Relaxed structures: Fd-3m Mg2GeO4(110) on Pm-3m SrZrO3(110)

1 cell of Mg2GeO4(110) on 2 of SrZrO3(110), with [1-10] along [1-10]; the film is strained by +0.7% and +0.7% in the plane and −0.2% along its normal. The learned potential PET-MAD placed the film on the substrate, for up to three pairs of terminations. DFT then relaxed up to 6 Å on each side of the interface, with the rest of the substrate held and the rest of the film rigid, and the same atoms of each slab alone.

The interface (14 Ge, 28 Mg, 98 O, 14 Sr and 14 Zr atoms), relaxed in r2SCAN+rVV10:
168
Lattice="0 5.8546 0 -8.2797 0 0 0 0 53.76" pbc="T T F"
O -6.205 4.827 6.786
O -2.065 4.827 6.786
O -8.277 2.68 7.495
O -4.138 2.68 7.495
Sr -8.278 0.119 7.643
Sr -4.138 0.119 7.643
Zr -6.208 3.133 7.698
Zr -2.068 3.133 7.698
O -6.208 1.164 8.857
O -2.068 1.164 8.857
O -6.211 4.005 9.458
O -2.071 4.005 9.458
Zr -6.209 0.033 10.535
Zr -2.07 0.033 10.535
O -4.139 5.761 10.576
O 0.001 5.761 10.576
Sr -4.14 3.079 10.741
Sr 0 3.079 10.741
O -6.21 1.464 12.051
O -2.07 1.464 12.051
O -6.21 4.391 12.051
O -2.07 4.391 12.051
Sr -4.14 0 13.515
Sr 0 0 13.515
Zr -6.21 2.927 13.515
O -4.14 2.927 13.515
Zr -2.07 2.927 13.515
O 0 2.927 13.515
O -6.21 1.464 14.978
O -2.07 1.464 14.978
O -6.21 4.391 14.978
O -2.07 4.391 14.978
Zr -6.21 0 16.442
O -4.14 0 16.442
Zr -2.07 0 16.442
O 0 0 16.442
Sr -4.14 2.927 16.442
Sr 0 2.927 16.442
O -6.21 1.464 17.906
O -2.07 1.464 17.906
O -6.21 4.391 17.906
O -2.07 4.391 17.906
Sr -4.14 0 19.369
Sr 0 0 19.369
Zr -6.21 2.927 19.369
O -4.14 2.927 19.369
Zr -2.07 2.927 19.369
O 0 2.927 19.369
O -6.21 1.464 20.833
O -2.07 1.464 20.833
O -6.21 4.391 20.833
O -2.07 4.391 20.833
Sr -4.122 2.903 22.187
Sr -8.225 2.962 22.217
O -8.277 5.595 22.153
Zr -2.042 0.013 22.3
O -4.14 0.33 22.343
Zr -6.235 5.852 22.314
O -5.789 4.211 23.569
O -2.456 4.322 23.632
O -1.675 1.374 23.833
O -6.55 1.262 23.928
O -8.264 3.407 24.847
Sr -4.275 5.656 24.951
O -4.053 2.481 25.063
Zr -1.974 2.973 25.056
Zr -6.255 2.963 25.161
Sr -0.035 5.808 25.607
O -6.15 4.572 26.496
O -2.389 4.595 26.502
O -5.98 1.738 26.776
O -1.915 1.723 26.769
Mg -3.933 1.921 26.953
Mg -6.17 0.238 28.069
O -8.232 0.333 28.085
O -4.087 0.303 28.085
Ge -3.074 4.699 28.141
O -8.247 3.218 28.166
Mg -6.241 3.226 28.17
Ge -0.931 1.788 28.271
O -4.128 3.285 28.274
Mg -8.258 4.712 29.501
O -6.195 1.742 29.616
O -2.082 1.761 29.626
O -6.179 4.702 29.587
O -2.025 4.712 29.563
Mg -4.173 1.758 29.664
O -8.264 0.304 31.029
O -4.119 0.28 31.048
O -8.256 3.227 31.039
Mg -2.045 3.235 31.049
Ge -5.164 4.686 31.049
Mg -2.045 0.298 31.057
Ge -7.233 1.763 31.055
O -4.124 3.239 31.073
O -6.192 1.76 32.506
Mg -4.12 1.763 32.499
O -2.049 1.766 32.493
Mg -8.262 4.69 32.499
O -6.19 4.694 32.505
O -2.053 4.687 32.492
O -8.259 0.297 33.949
Mg -6.191 0.299 33.949
O -4.123 0.301 33.949
Ge -1.017 1.756 33.95
O -8.275 3.213 33.949
Mg -6.191 3.227 33.949
O -4.107 3.24 33.949
Ge -3.086 4.698 33.949
O -6.193 1.76 35.392
Mg -4.122 1.763 35.398
O -2.05 1.766 35.405
Mg -8.26 4.691 35.399
O -6.189 4.693 35.392
O -2.052 4.688 35.405
O -8.247 0.313 36.848
O -4.135 0.285 36.848
Mg -2.051 0.299 36.848
Ge -7.226 1.77 36.848
O -8.263 3.228 36.848
O -4.12 3.225 36.848
Mg -2.051 3.226 36.848
Ge -5.156 4.683 36.849
O -6.192 1.76 38.304
Mg -4.12 1.763 38.298
O -2.049 1.766 38.291
Mg -8.262 4.69 38.297
O -6.19 4.694 38.304
O -2.053 4.687 38.291
O -8.259 0.297 39.747
Mg -6.191 0.299 39.747
O -4.123 0.301 39.747
Ge -1.017 1.756 39.748
O -8.275 3.213 39.747
Mg -6.191 3.227 39.747
O -4.107 3.24 39.747
Ge -3.086 4.698 39.747
O -6.193 1.76 41.19
Mg -4.122 1.763 41.196
O -2.05 1.766 41.203
Mg -8.26 4.691 41.197
O -6.189 4.693 41.19
O -2.052 4.688 41.203
O -8.24 0.289 42.635
Mg -2.002 0.335 42.63
Ge -7.243 1.763 42.643
O -8.238 3.237 42.635
Mg -2.001 3.191 42.63
O -4.12 0.258 42.689
O -4.121 3.268 42.69
Ge -5.209 4.691 42.663
O -6.163 1.762 44.038
O -2.004 4.691 44.023
Mg -4.142 1.763 44.092
O -2.1 1.764 44.087
Mg -8.249 4.69 44.237
O -6.144 4.689 44.201
Ge -3.305 4.689 45.121
O -8.265 0.339 45.511
O -8.267 3.188 45.512
O -4.125 0.248 45.589
Mg -6.316 0.441 45.591
Ge -1.012 1.762 45.613
Mg -6.317 3.083 45.591
O -4.122 3.274 45.593
O -5.8 1.763 46.894
Mg -3.912 1.761 46.955
O -2.04 1.761 46.983

The strained slab of Fd-3m Mg2GeO4(110) alone (14 Ge, 28 Mg and 56 O atoms), relaxed in r2SCAN+rVV10:
98
Lattice="0 5.8546 0 -8.2797 0 0 0 0 33.6" pbc="T T F"
Mg -3.92 1.762 6.655
O -2.04 1.762 6.661
O -5.811 1.762 6.754
Mg -6.32 0.441 8.05
Ge -1.015 1.762 8.033
O -4.118 0.25 8.052
O -8.268 0.337 8.137
Mg -6.32 3.083 8.05
O -8.268 3.187 8.137
O -4.119 3.275 8.053
Ge -3.305 4.689 8.522
Mg -8.251 4.689 9.413
Mg -4.14 1.762 9.539
O -6.144 4.689 9.45
O -6.166 1.762 9.607
O -2.097 1.762 9.563
O -2.006 4.689 9.627
O -8.241 0.289 11.011
O -4.123 0.262 10.961
Mg -2.005 0.333 11.016
Ge -7.243 1.762 11.006
O -8.239 3.235 11.011
Mg -2.005 3.19 11.015
O -4.125 3.261 10.961
Ge -5.206 4.689 10.986
O -2.05 1.764 12.444
O -2.054 4.685 12.444
O -6.193 1.759 12.457
Mg -4.121 1.762 12.451
Mg -8.263 4.689 12.45
O -6.191 4.692 12.457
O -8.261 0.296 13.9
Mg -6.192 0.297 13.9
O -4.124 0.299 13.9
Ge -1.018 1.754 13.901
O -8.276 3.211 13.9
Mg -6.192 3.225 13.9
O -4.108 3.239 13.9
Ge -3.087 4.696 13.9
O -6.194 1.758 15.343
Mg -4.123 1.761 15.35
O -6.19 4.691 15.344
O -2.051 1.764 15.356
Mg -8.261 4.689 15.35
O -2.053 4.686 15.356
O -8.248 0.311 16.799
O -4.136 0.284 16.799
Mg -2.053 0.297 16.799
Ge -7.227 1.769 16.799
O -8.264 3.227 16.799
O -4.121 3.223 16.799
Mg -2.052 3.224 16.799
Ge -5.157 4.681 16.8
Mg -4.121 1.762 18.249
O -2.05 1.764 18.243
Mg -8.263 4.689 18.249
O -2.054 4.685 18.242
O -6.193 1.759 18.255
O -6.191 4.692 18.255
O -8.261 0.296 19.698
Mg -6.192 0.297 19.698
O -4.124 0.299 19.698
Ge -1.018 1.754 19.699
O -8.276 3.211 19.698
Mg -6.192 3.225 19.698
O -4.108 3.239 19.698
Ge -3.087 4.696 19.699
O -6.194 1.758 21.141
Mg -4.123 1.761 21.148
Mg -8.261 4.689 21.148
O -6.19 4.691 21.142
O -2.051 1.764 21.154
O -2.053 4.686 21.154
O -8.241 0.288 22.586
O -4.121 0.256 22.64
Mg -2.002 0.334 22.581
Ge -7.244 1.761 22.594
O -8.239 3.236 22.587
Mg -2.002 3.189 22.582
O -4.122 3.267 22.641
Ge -5.21 4.689 22.615
O -6.164 1.76 23.99
Mg -4.143 1.761 24.043
O -2.101 1.762 24.038
O -2.005 4.689 23.974
Mg -8.251 4.689 24.189
O -6.145 4.688 24.153
Ge -3.306 4.687 25.072
O -4.126 0.246 25.541
O -8.266 0.337 25.462
Mg -6.317 0.439 25.542
Mg -6.318 3.081 25.543
O -8.268 3.186 25.463
O -4.123 3.272 25.544
Ge -1.013 1.761 25.565
O -5.801 1.761 26.845
Mg -3.913 1.759 26.907
O -2.041 1.759 26.934
